Relaxed structures from a DFT study of the reaction SiCl2(g) + Cl* → SiCl3* (insertion in a surface bond) at a surface Si atom on Cl-covered Si(111)

They can include metastable forms and reference structures, such as a clean host or a free molecule. Learned potentials proposed many of the starting structures, and made any amorphous part.

A slab (Cl11H9Si73), relaxed in r2SCAN+rVV10 with the first 27 atoms held:
93
Lattice="11.5311 0 0 -5.7655 9.9862 0 0 0 30" pbc="T T F"
H 0 0 6
H 3.844 0 6
H 7.687 0 6
H -1.922 3.329 6
H 1.922 3.329 6
H 5.765 3.329 6
H -3.844 6.657 6
H 0 6.657 6
H 3.844 6.657 6
Si 0 0 7.49
Si 3.844 0 7.49
Si 7.687 0 7.49
Si -1.922 3.329 7.49
Si 1.922 3.329 7.49
Si 5.765 3.329 7.49
Si -3.844 6.657 7.49
Si 0 6.657 7.49
Si 3.844 6.657 7.49
Si 0 2.219 8.275
Si 3.844 2.219 8.275
Si 7.687 2.219 8.275
Si -1.922 5.548 8.275
Si 1.922 5.548 8.275
Si 5.766 5.548 8.275
Si -3.844 8.877 8.275
Si 0 8.877 8.275
Si 3.844 8.877 8.275
Si 0 2.219 10.624
Si 3.844 2.22 10.624
Si 7.688 2.22 10.624
Si -1.922 5.549 10.624
Si 1.922 5.549 10.624
Si 5.766 5.549 10.624
Si -3.843 8.878 10.623
Si 0 8.878 10.624
Si 3.844 8.877 10.624
Si 1.923 1.11 11.409
Si 5.766 1.11 11.41
Si 9.61 1.11 11.41
Si 0.001 4.439 11.409
Si 3.845 4.439 11.409
Si 7.688 4.439 11.41
Si -1.921 7.768 11.41
Si 1.923 7.768 11.409
Si 5.767 7.768 11.408
Si 1.924 1.109 13.762
Si 5.767 1.111 13.763
Si 9.61 1.11 13.763
Si 0.002 4.439 13.761
Si 3.846 4.439 13.762
Si 7.688 4.439 13.763
Si -1.921 7.769 13.762
Si 1.924 7.769 13.762
Si 5.767 7.768 13.76
Si 0.002 0 14.547
Si -1.92 3.329 14.547
Si 1.924 3.329 14.545
Si -3.842 6.659 14.548
Si 0.002 6.659 14.546
Si 3.846 6.659 14.546
Si 3.846 0.001 14.551
Si 7.689 0.001 14.551
Si 5.767 3.329 14.551
Si 3.846 0.001 16.909
Si 7.688 0.001 16.908
Si -1.922 3.329 16.903
Si 1.926 3.329 16.9
Si 5.767 3.329 16.908
Si -3.844 6.66 16.904
Si 0.002 6.66 16.901
Si 3.847 6.66 16.901
Si -5.764 9.984 16.903
Si 0.003 2.219 17.665
Si 3.845 2.22 17.68
Si 7.689 2.22 17.679
Si -1.92 5.549 17.666
Si 1.925 5.549 17.665
Si 5.767 5.549 17.677
Si -3.841 8.878 17.679
Si 0.002 8.876 17.681
Si 3.845 8.877 17.677
Cl 0.006 2.208 19.732
Cl 3.833 2.229 19.741
Cl 7.701 2.226 19.741
Cl -1.923 5.559 19.733
Cl 1.934 5.552 19.727
Cl 5.767 5.55 19.738
Cl -3.84 8.877 19.74
Cl 0.003 8.861 19.741
Cl 3.847 8.875 19.737
Si -0.184 4.279 22.632
Cl 1.772 3.58 22.808
Cl 0.096 6.337 22.811
